Relaxed crystal structures

CsBaNbO4 (Cmcm), relaxed in PBE:
{"group": "Cmcm", "cell": {"a": 6.555, "b": 10.957, "c": 8.53}, "sites": [["Ba", "4a", 0, 0, 0], ["Cs", "4c", 0, 0.6817, 0.25], ["Nb", "4c", 0, 0.337, 0.25], ["O", "8f", 0, 0.2342, 0.079], ["O", "8g", 0.2349, 0.4374, 0.25]]}

NaBaNbO4 (P-3m1), relaxed in PBE:
{"group": "P-3m1", "cell": {"a": 6.08, "c": 7.72}, "sites": [["Na", "1a", 0, 0, 0], ["Na", "1b", 0, 0, 0.5], ["Ba", "2d", "1/3", "2/3", 0.1495], ["Nb", "2d", "1/3", "2/3", 0.7018], ["O", "2d", "1/3", "2/3", 0.4615], ["O", "6i", 0.1733, 0.8267, 0.8032]]}
